Relaxed structures: R-3c TeO3(0001) on C2/m As2Te3(100)

4 cells of TeO3(0001) on 2 of As2Te3(100), with [01-10] along [010]; the film is strained by +2.6% and −4.9% in the plane and +0.3% along its normal. The learned potential PET-MAD placed the film on the substrate, for up to three pairs of terminations. DFT then relaxed up to 6 Å on each side of the interface, with the rest of the substrate held and the rest of the film rigid, and the same atoms of each slab alone.

The interface (32 As, 108 O and 84 Te atoms), relaxed in r2SCAN+rVV10:
224
Lattice="8.0433 0 0 0 10.0225 0 0 0 64" pbc="T T F"
Te 2.009 5.13 6.819
Te 6.031 5.13 6.819
As -0.001 6.503 8.018
As 4.021 6.503 8.018
Te 4.013 1.828 8.232
Te 8.034 1.828 8.232
As 2.002 3.485 9.358
As 6.023 3.485 9.358
Te 2.004 8.779 9.666
Te 6.026 8.779 9.666
Te 4.019 5.363 10.383
Te 8.041 5.363 10.383
As 4.012 0.605 10.694
As 8.034 0.605 10.694
Te 2.004 2.265 11.813
Te 6.026 2.265 11.813
As 2.011 7.554 11.989
As 6.032 7.554 11.989
Te 0 8.959 13.196
Te 4.022 8.959 13.196
Te 0 4.615 14.188
Te 4.022 4.615 14.188
As 2.011 6.02 15.395
As 6.032 6.02 15.395
Te 2.011 1.298 15.57
Te 6.032 1.298 15.57
As 0 2.949 16.68
As 4.022 2.949 16.68
Te 0 8.182 16.949
Te 4.022 8.182 16.949
Te 2.011 4.8 17.737
Te 6.032 4.8 17.737
As 2.011 0.011 18.007
As 6.032 0.011 18.007
Te 0 1.662 19.116
Te 4.022 1.662 19.116
As 0 6.962 19.292
As 4.022 6.962 19.292
Te 2.011 8.367 20.499
Te 6.032 8.367 20.499
Te 2.011 4.023 21.49
Te 6.032 4.023 21.49
As 0 5.428 22.697
As 4.022 5.428 22.697
Te 0 0.706 22.873
Te 4.022 0.706 22.873
As 2.011 2.357 23.982
As 6.032 2.357 23.982
Te 2.011 7.59 24.252
Te 6.032 7.59 24.252
Te 0 4.208 25.04
Te 4.022 4.208 25.04
As 0 9.442 25.309
As 4.022 9.442 25.309
Te 2.011 1.07 26.419
Te 6.032 1.07 26.419
As 2.011 6.37 26.594
As 6.032 6.37 26.594
Te 0 7.775 27.801
Te 4.022 7.775 27.801
Te 0 3.431 28.793
Te 4.022 3.431 28.793
As 2.03 4.749 29.941
As 5.987 4.815 30.105
Te 6.088 9.816 30.195
Te 1.964 9.964 30.177
As 8.018 1.58 31.207
As 3.641 1.486 31.525
Te 4.071 6.871 31.649
Te 0.128 6.87 31.952
Te 1.957 3.451 32.274
Te 6.068 3.45 32.33
As 6.143 8.509 32.433
As 2.788 9.933 33.32
Te 0.241 0.604 33.771
As 4 5.484 33.838
As 7.782 5.263 33.959
O 3.366 0.648 34.965
Te 1.847 6.614 34.972
Te 5.053 1.49 35.346
Te 5.698 6.804 35.63
O 5.828 0.111 36.283
O 2.258 5.434 36.496
O 5.658 5.15 36.578
O 4.48 2.519 36.786
O 4.302 7.526 36.778
Te 2.752 6.919 37.933
Te 2.878 1.855 38.039
Te 6.982 4.436 38.029
Te 6.985 9.35 38.099
O 4.2 0.911 38.996
O 6.981 0.988 39.007
O 2.925 3.485 38.993
O 5.565 3.683 39.044
O 4.06 5.899 38.952
O 6.914 6.06 39.022
O 0.163 3.296 39.115
O 0.203 8.341 39.148
O 2.94 8.567 39.109
O 5.563 8.656 39.101
O 1.471 5.971 39.216
O 1.554 1.031 39.252
Te 4.163 4.396 40.17
Te 4.157 9.378 40.239
Te 0.19 1.814 40.282
Te 0.194 6.799 40.289
O 4.225 2.75 41.22
O 0.138 0.185 41.318
O 5.437 0.271 41.304
O 6.827 2.555 41.331
O 2.8 5.064 41.332
O 0.121 5.184 41.34
O 5.42 5.286 41.287
O 6.838 7.561 41.337
O 4.223 7.741 41.275
O 2.826 0.088 41.408
O 1.437 2.726 41.395
O 1.435 7.733 41.395
Te 5.44 1.856 42.433
Te 1.429 4.337 42.449
Te 5.446 6.857 42.439
Te 1.429 9.353 42.45
O 1.407 0.945 43.531
O 6.717 0.919 43.531
O 4.076 1.071 43.54
O 2.696 3.425 43.531
O 5.429 3.451 43.531
O 0.055 3.577 43.54
O 6.717 5.93 43.531
O 1.407 5.956 43.531
O 4.076 6.082 43.54
O 2.696 8.436 43.531
O 5.429 8.462 43.531
O 0.055 8.588 43.54
Te 2.727 1.834 44.625
Te 6.749 4.34 44.625
Te 2.727 6.845 44.625
Te 6.749 9.351 44.625
O 5.398 0.095 45.709
O 0.026 0.227 45.717
O 2.758 0.242 45.718
O 1.377 2.601 45.709
O 4.048 2.732 45.717
O 6.779 2.748 45.718
O 5.398 5.106 45.709
O 0.026 5.238 45.717
O 2.758 5.253 45.718
O 1.377 7.612 45.709
O 4.048 7.744 45.717
O 6.779 7.759 45.718
Te 0.047 1.837 46.806
Te 4.069 4.342 46.806
Te 0.047 6.848 46.806
Te 4.069 9.354 46.806
O 1.355 0.919 47.893
O 4.088 0.945 47.892
O 6.758 1.071 47.901
O 5.377 3.425 47.893
O 0.067 3.451 47.892
O 2.736 3.577 47.901
O 1.355 5.93 47.893
O 4.088 5.956 47.892
O 6.758 6.082 47.901
O 5.377 8.436 47.893
O 0.067 8.462 47.892
O 2.736 8.588 47.901
Te 5.408 1.834 48.987
Te 1.387 4.34 48.987
Te 5.408 6.845 48.987
Te 1.387 9.351 48.987
O 0.036 0.095 50.07
O 2.707 0.227 50.079
O 5.439 0.242 50.079
O 4.058 2.601 50.07
O 1.417 2.748 50.079
O 6.729 2.732 50.079
O 0.036 5.106 50.07
O 2.707 5.238 50.079
O 5.439 5.253 50.079
O 4.058 7.612 50.07
O 6.729 7.744 50.079
O 1.417 7.759 50.079
Te 2.695 1.824 51.148
Te 2.695 6.835 51.148
Te 6.703 4.34 51.188
Te 6.703 9.351 51.188
O 1.316 1.063 52.237
O 1.316 6.074 52.237
O 6.728 0.931 52.313
O 3.971 0.988 52.337
O 2.652 3.413 52.253
O 5.29 3.628 52.319
O 6.728 5.942 52.313
O 3.971 5.999 52.337
O 2.652 8.425 52.253
O 5.29 8.639 52.319
O 7.977 3.478 52.359
O 7.977 8.49 52.359
Te 0.011 1.832 53.386
Te 3.854 4.365 53.37
Te 0.011 6.843 53.386
Te 3.854 9.377 53.37
O 2.469 0.06 54.403
O 6.605 2.646 54.421
O 2.469 5.071 54.403
O 6.605 7.657 54.421
O 5.176 0.117 54.64
O 1.268 2.695 54.555
O 3.899 2.808 54.64
O 5.176 5.129 54.64
O 1.268 7.706 54.555
O 3.899 7.819 54.64
O 7.936 0.392 54.664
O 7.936 5.403 54.664
Te 5.271 1.819 55.432
Te 5.271 6.83 55.432
Te 1.072 4.255 55.729
Te 1.072 9.267 55.729
O 7.681 3.695 56.698
O 7.681 8.706 56.698
O 2.326 4.708 56.949
O 2.326 9.719 56.949
O 5.283 1.752 57.198
O 5.283 6.763 57.198

The strained slab of R-3c TeO3(0001) alone (108 O and 36 Te atoms), relaxed in r2SCAN+rVV10:
144
Lattice="8.0433 0 0 0 10.0225 0 0 0 34.56" pbc="T T F"
O 6.933 4.279 6.911
O 6.926 9.288 6.914
O 1.826 1.438 7.141
O 1.793 6.524 7.15
O 4.575 2.388 7.478
O 4.582 7.372 7.474
Te 3.109 1.793 8.325
Te 3.105 6.811 8.324
Te 6.896 4.169 8.663
Te 6.904 9.179 8.666
O 4.241 0.592 9.417
O 4.238 5.601 9.414
O 7.04 0.849 9.461
O 0.227 3.186 9.453
O 7.04 5.861 9.459
O 0.232 8.2 9.462
O 2.881 3.301 9.575
O 2.886 8.32 9.572
O 1.714 0.95 9.728
O 1.714 5.963 9.729
O 5.618 8.391 9.748
O 5.617 3.381 9.754
Te 0.314 1.629 10.706
Te 4.124 4.192 10.698
Te 0.312 6.638 10.707
Te 4.129 9.203 10.699
O 4.233 2.558 11.748
O 4.234 7.567 11.746
O 0.192 0.013 11.763
O 5.441 0.086 11.783
O 6.919 2.347 11.777
O 1.472 2.607 11.848
O 0.191 5.023 11.765
O 5.436 5.097 11.783
O 6.918 7.362 11.776
O 1.472 7.618 11.846
O 2.842 4.929 11.878
O 2.843 9.94 11.875
Te 5.494 1.673 12.886
Te 1.455 4.184 12.933
Te 5.495 6.684 12.885
Te 1.456 9.195 12.932
O 1.446 0.78 14.003
O 6.756 0.754 14.003
O 4.115 0.906 14.012
O 2.735 3.26 14.003
O 5.468 3.286 14.003
O 0.094 3.412 14.012
O 1.446 5.791 14.003
O 6.756 5.765 14.003
O 4.115 5.917 14.012
O 2.735 8.271 14.003
O 5.468 8.297 14.003
O 0.094 8.423 14.012
Te 2.766 1.669 15.097
Te 6.788 4.175 15.097
Te 2.766 6.68 15.097
Te 6.788 9.186 15.097
O 0.065 0.061 16.189
O 2.797 0.077 16.19
O 1.416 2.435 16.181
O 4.087 2.567 16.189
O 6.818 2.582 16.19
O 5.437 4.941 16.181
O 0.065 5.073 16.189
O 2.797 5.088 16.19
O 1.416 7.447 16.181
O 4.087 7.578 16.189
O 6.818 7.594 16.19
O 5.437 9.952 16.181
Te 0.086 1.671 17.278
Te 4.108 4.177 17.278
Te 0.086 6.683 17.278
Te 4.108 9.188 17.278
O 1.394 0.754 18.365
O 4.127 0.78 18.364
O 6.797 0.906 18.373
O 0.105 3.286 18.364
O 5.416 3.26 18.365
O 2.775 3.412 18.373
O 1.394 5.765 18.365
O 4.127 5.791 18.364
O 6.797 5.917 18.373
O 0.105 8.297 18.364
O 5.416 8.271 18.365
O 2.775 8.423 18.373
Te 5.447 1.669 19.459
Te 1.426 4.175 19.459
Te 5.447 6.68 19.459
Te 1.426 9.186 19.459
O 4.097 2.435 20.542
O 0.075 4.941 20.542
O 4.097 7.447 20.542
O 0.075 9.952 20.542
O 2.746 0.061 20.551
O 5.478 0.077 20.552
O 1.456 2.582 20.552
O 6.768 2.567 20.551
O 2.746 5.073 20.551
O 5.478 5.088 20.552
O 1.456 7.594 20.552
O 6.768 7.578 20.551
Te 2.734 1.659 21.62
Te 2.734 6.67 21.62
Te 6.742 4.175 21.66
Te 6.742 9.186 21.66
O 1.355 0.898 22.709
O 2.691 3.248 22.725
O 1.355 5.909 22.709
O 2.691 8.259 22.725
O 4.011 0.823 22.809
O 6.767 0.765 22.785
O 8.016 3.313 22.831
O 5.329 3.463 22.791
O 4.011 5.834 22.809
O 6.767 5.777 22.785
O 8.016 8.324 22.831
O 5.329 8.474 22.791
Te 3.893 4.2 23.842
Te 3.893 9.211 23.842
Te 0.05 1.667 23.858
Te 0.05 6.678 23.858
O 6.644 2.481 24.893
O 2.508 4.906 24.875
O 6.644 7.492 24.893
O 2.508 9.917 24.875
O 1.307 2.53 25.027
O 1.307 7.541 25.027
O 7.975 0.227 25.137
O 3.938 2.643 25.112
O 5.215 4.963 25.112
O 7.975 5.238 25.137
O 3.938 7.654 25.112
O 5.215 9.975 25.112
Te 5.31 1.653 25.904
Te 5.31 6.665 25.904
Te 1.111 4.09 26.201
Te 1.111 9.101 26.201
O 7.721 3.53 27.17
O 7.721 8.541 27.17
O 2.365 4.543 27.421
O 2.365 9.554 27.421
O 5.322 1.587 27.671
O 5.322 6.598 27.671

The interface (32 As, 108 O and 84 Te atoms), relaxed in r2SCAN+rVV10:
224
Lattice="8.0433 0 0 0 10.0225 0 0 0 64" pbc="T T F"
Te 2.009 5.13 7.655
Te 6.031 5.13 7.655
As -0.001 6.503 8.855
As 4.021 6.503 8.855
Te 4.013 1.828 9.069
Te 8.034 1.828 9.069
As 2.002 3.485 10.195
As 6.023 3.485 10.195
Te 2.004 8.779 10.502
Te 6.026 8.779 10.502
Te 4.019 5.363 11.219
Te 8.041 5.363 11.219
As 4.012 0.605 11.53
As 8.034 0.605 11.53
Te 2.004 2.265 12.65
Te 6.026 2.265 12.65
As 2.011 7.554 12.825
As 6.032 7.554 12.825
Te 0 8.959 14.032
Te 4.022 8.959 14.032
Te 0 4.615 15.024
Te 4.022 4.615 15.024
As 2.011 6.02 16.231
As 6.032 6.02 16.231
Te 2.011 1.298 16.407
Te 6.032 1.298 16.407
As 0 2.949 17.516
As 4.022 2.949 17.516
Te 0 8.182 17.786
Te 4.022 8.182 17.786
Te 2.011 4.8 18.573
Te 6.032 4.8 18.573
As 2.011 0.011 18.843
As 6.032 0.011 18.843
Te 0 1.662 19.952
Te 4.022 1.662 19.952
As 0 6.962 20.128
As 4.022 6.962 20.128
Te 2.011 8.367 21.335
Te 6.032 8.367 21.335
Te 2.011 4.023 22.327
Te 6.032 4.023 22.327
As 0 5.428 23.534
As 4.022 5.428 23.534
Te 0 0.706 23.709
Te 4.022 0.706 23.709
As 2.011 2.357 24.819
As 6.032 2.357 24.819
Te 2.011 7.59 25.088
Te 6.032 7.59 25.088
Te 0 4.208 25.876
Te 4.022 4.208 25.876
As 0 9.442 26.146
As 4.022 9.442 26.146
Te 2.011 1.07 27.255
Te 6.032 1.07 27.255
As 2.011 6.37 27.431
As 6.032 6.37 27.431
Te 0 7.775 28.638
Te 4.022 7.775 28.638
Te 0 3.431 29.629
Te 4.022 3.431 29.629
Te 2.009 -0.001 30.921
Te 6.039 0.048 30.902
As 1.99 4.827 30.884
As 6.057 4.803 30.887
As 8.042 1.744 32.122
As 4.028 1.77 32.056
Te 8.039 6.767 32.625
Te 4.021 6.798 32.727
Te 2.024 3.466 33.133
Te 6.035 3.467 33.154
As 2.059 8.741 33.2
As 5.992 8.921 33.261
Te 3.957 0.395 34.429
Te 8.011 0.507 34.553
As 0.096 6.041 35.13
Te 3.892 6.072 35.574
Te 6.201 7.643 36.071
Te 1.693 8.074 36.718
As 5.481 2.261 36.847
Te 1.606 3.058 36.912
O 4.099 1.486 37.629
O 6.877 6.72 37.687
O 5.748 8.975 37.703
O 6.831 1.653 37.832
O 5.637 3.794 37.786
O 0.217 3.924 37.825
O 2.889 4.082 37.788
O 4.271 6.291 37.773
O 1.619 6.508 37.839
O 0.339 8.904 37.829
O 2.973 9.14 37.813
O 1.558 1.449 37.887
Te 6.948 8.214 38.944
Te 2.992 0.628 38.962
Te 2.996 5.712 38.965
Te 6.953 3.178 39.056
O 2.975 2.264 40.011
O 6.973 4.826 39.996
O 1.583 4.961 40.036
O 2.962 7.309 40.049
O 7.002 9.825 40.01
O 0.202 2.277 40.099
O 5.602 2.403 40.146
O 4.21 4.725 40.064
O 0.162 7.271 40.055
O 5.601 7.444 40.079
O 4.269 9.797 40.09
O 1.609 9.954 40.092
Te 0.214 0.651 41.173
Te 4.205 3.155 41.186
Te 0.21 5.697 41.158
Te 4.238 8.182 41.173
O 0.226 4.072 42.216
O 4.247 6.564 42.234
O 0.221 9.061 42.233
O 6.877 1.377 42.273
O 1.457 1.565 42.298
O 4.223 1.55 42.256
O 2.83 3.898 42.258
O 5.465 4.068 42.297
O 6.867 6.392 42.261
O 1.459 6.578 42.292
O 2.855 8.904 42.271
O 5.485 9.078 42.304
Te 5.488 0.665 43.374
Te 1.466 3.171 43.374
Te 5.488 5.677 43.374
Te 1.466 8.182 43.374
O 2.787 2.273 44.466
O 5.518 2.258 44.467
O 0.116 2.405 44.458
O 1.497 4.763 44.467
O 6.809 4.779 44.466
O 4.138 4.91 44.458
O 2.787 7.284 44.466
O 5.518 7.269 44.467
O 0.116 7.416 44.458
O 1.497 9.775 44.467
O 6.809 9.79 44.466
O 4.138 9.922 44.458
Te 2.808 0.663 45.555
Te 6.83 3.169 45.555
Te 2.808 5.674 45.555
Te 6.83 8.18 45.555
O 4.116 1.581 46.642
O 6.849 1.554 46.641
O 0.094 4.086 46.642
O 2.827 4.06 46.641
O 4.116 6.592 46.642
O 6.849 6.566 46.641
O 0.094 9.097 46.642
O 2.827 9.071 46.641
O 1.475 1.428 46.651
O 5.497 3.934 46.651
O 1.475 6.44 46.651
O 5.497 8.945 46.651
Te 0.126 0.665 47.736
Te 4.148 3.171 47.736
Te 0.126 5.677 47.736
Te 4.148 8.182 47.736
O 0.156 2.258 48.828
O 5.468 2.273 48.828
O 2.797 2.405 48.819
O 1.446 4.779 48.828
O 4.178 4.763 48.828
O 6.819 4.91 48.819
O 0.156 7.269 48.828
O 5.468 7.284 48.828
O 2.797 7.416 48.819
O 1.446 9.79 48.828
O 4.178 9.775 48.828
O 6.819 9.922 48.819
Te 5.489 0.663 49.917
Te 1.467 3.169 49.917
Te 5.489 5.674 49.917
Te 1.467 8.18 49.917
O 4.103 1.39 51.048
O 6.79 1.544 51.05
O 0.059 3.901 51.006
O 5.487 4.061 51.018
O 4.103 6.401 51.048
O 6.79 6.555 51.05
O 0.059 8.912 51.006
O 5.487 9.073 51.018
O 1.426 1.566 51.051
O 2.703 4.056 51.114
O 1.426 6.577 51.051
O 2.703 9.067 51.114
Te 6.741 3.155 52.107
Te 6.741 8.166 52.107
Te 2.714 0.676 52.171
Te 2.714 5.688 52.171
O 5.303 2.385 53.114
O 5.303 7.397 53.114
O 6.731 4.778 53.159
O 6.731 9.79 53.159
O 2.669 2.3 53.315
O 3.979 4.792 53.302
O 1.355 4.963 53.31
O 2.669 7.312 53.315
O 3.979 9.803 53.302
O 1.355 9.975 53.31
O 7.984 2.342 53.389
O 7.984 7.353 53.389
Te 7.916 0.669 54.332
Te 7.916 5.68 54.332
Te 4.045 3.154 54.352
Te 4.045 8.165 54.352
O 5.665 3.759 55.317
O 5.665 8.771 55.317
O 6.425 1.257 55.405
O 6.425 6.268 55.405
O 3.851 1.627 55.534
O 3.851 6.639 55.534
O 3.267 4.171 55.849
O 0.43 4.486 55.772
O 3.267 9.182 55.849
O 0.43 9.497 55.772
O 1.002 0.935 55.883
O 1.002 5.946 55.883
Te 4.957 0.28 56.318
Te 4.957 5.291 56.318

The strained slab of R-3c TeO3(0001) alone (108 O and 36 Te atoms), relaxed in r2SCAN+rVV10:
144
Lattice="8.0433 0 0 0 10.0225 0 0 0 33.6" pbc="T T F"
Te 1.879 8.178 7.018
Te 1.205 3.044 7.326
O 0.271 8.869 7.483
O 2.129 1.408 7.827
O 7.527 2.071 7.896
O 4.398 6.01 7.929
O 1.835 6.49 7.913
O 5.648 4.06 8.003
O 5.496 9.648 8.019
O 2.736 3.985 8.14
O 5.653 5.516 8.184
O 4.877 0.864 8.292
O 0.229 4.354 8.346
O 3.008 8.972 8.257
Te 6.772 8.324 9.167
Te 3.136 0.608 9.273
Te 6.969 3.277 9.302
Te 2.919 5.564 9.265
O 7.019 9.885 10.243
O 1.58 10.017 10.227
O 3.034 2.254 10.279
O 5.616 2.417 10.339
O 0.114 7.214 10.261
O 2.968 7.214 10.303
O 0.205 2.33 10.401
O 4.217 4.706 10.364
O 1.583 4.925 10.441
O 5.565 7.448 10.417
O 6.884 4.79 10.455
O 4.218 9.717 10.518
Te 0.233 0.683 11.43
Te 0.172 5.744 11.449
Te 4.244 3.145 11.482
Te 4.2 8.101 11.516
O 6.866 1.36 12.544
O 4.239 1.537 12.529
O 0.231 4.101 12.545
O 0.242 9.069 12.477
O 1.473 1.551 12.586
O 2.852 3.857 12.555
O 5.479 4.038 12.619
O 6.84 6.425 12.584
O 4.189 6.492 12.557
O 1.44 6.583 12.601
O 2.825 8.884 12.56
O 5.457 9.037 12.639
Te 5.481 0.654 13.671
Te 1.46 3.16 13.671
Te 5.481 5.666 13.671
Te 1.46 8.171 13.671
O 5.512 2.247 14.763
O 2.78 2.262 14.763
O 0.11 2.394 14.754
O 1.49 4.752 14.763
O 6.802 4.768 14.763
O 4.131 4.899 14.754
O 2.78 7.273 14.763
O 5.512 7.258 14.763
O 0.11 7.405 14.754
O 1.49 9.764 14.763
O 6.802 9.779 14.763
O 4.131 9.911 14.754
Te 2.801 0.652 15.852
Te 6.823 3.158 15.852
Te 2.801 5.663 15.852
Te 6.823 8.169 15.852
O 1.469 1.417 16.947
O 6.842 1.543 16.938
O 4.109 1.569 16.938
O 5.49 3.923 16.947
O 2.821 4.049 16.938
O 0.088 4.075 16.938
O 1.469 6.429 16.947
O 4.109 6.581 16.938
O 6.842 6.555 16.938
O 5.49 8.934 16.947
O 0.088 9.086 16.938
O 2.821 9.06 16.938
Te 0.119 0.654 18.032
Te 4.141 3.16 18.032
Te 0.119 5.666 18.032
Te 4.141 8.171 18.032
O 0.15 2.247 19.125
O 5.462 2.262 19.125
O 2.791 2.394 19.116
O 1.44 4.768 19.125
O 4.171 4.752 19.125
O 6.812 4.899 19.116
O 0.15 7.258 19.125
O 5.462 7.273 19.125
O 2.791 7.405 19.116
O 1.44 9.779 19.125
O 4.171 9.764 19.125
O 6.812 9.911 19.116
Te 5.482 0.652 20.214
Te 1.461 3.158 20.214
Te 5.482 5.663 20.214
Te 1.461 8.169 20.214
O 4.096 1.379 21.344
O 6.783 1.532 21.346
O 1.42 1.554 21.347
O 0.053 3.89 21.303
O 5.48 4.05 21.315
O 4.096 6.39 21.344
O 6.783 6.544 21.346
O 1.42 6.566 21.347
O 0.053 8.901 21.303
O 5.48 9.062 21.315
O 2.696 4.045 21.41
O 2.696 9.056 21.41
Te 6.734 3.144 22.404
Te 6.734 8.155 22.404
Te 2.708 0.665 22.468
Te 2.708 5.676 22.468
O 5.297 2.374 23.411
O 5.297 7.386 23.411
O 6.724 4.767 23.455
O 6.724 9.779 23.455
O 2.663 2.289 23.612
O 3.972 4.781 23.599
O 1.348 4.952 23.606
O 2.663 7.301 23.612
O 3.972 9.792 23.599
O 1.348 9.963 23.606
O 7.977 2.331 23.686
O 7.977 7.342 23.686
Te 7.909 0.658 24.629
Te 4.038 3.143 24.648
Te 7.909 5.669 24.629
Te 4.038 8.154 24.648
O 5.659 3.748 25.613
O 5.659 8.759 25.613
O 6.418 1.246 25.702
O 6.418 6.257 25.702
O 3.844 1.616 25.831
O 3.844 6.628 25.831
O 3.26 4.16 26.145
O 0.423 4.474 26.069
O 3.26 9.171 26.145
O 0.423 9.486 26.069
O 0.996 0.924 26.179
O 0.996 5.935 26.179
Te 4.95 0.269 26.615
Te 4.95 5.28 26.615
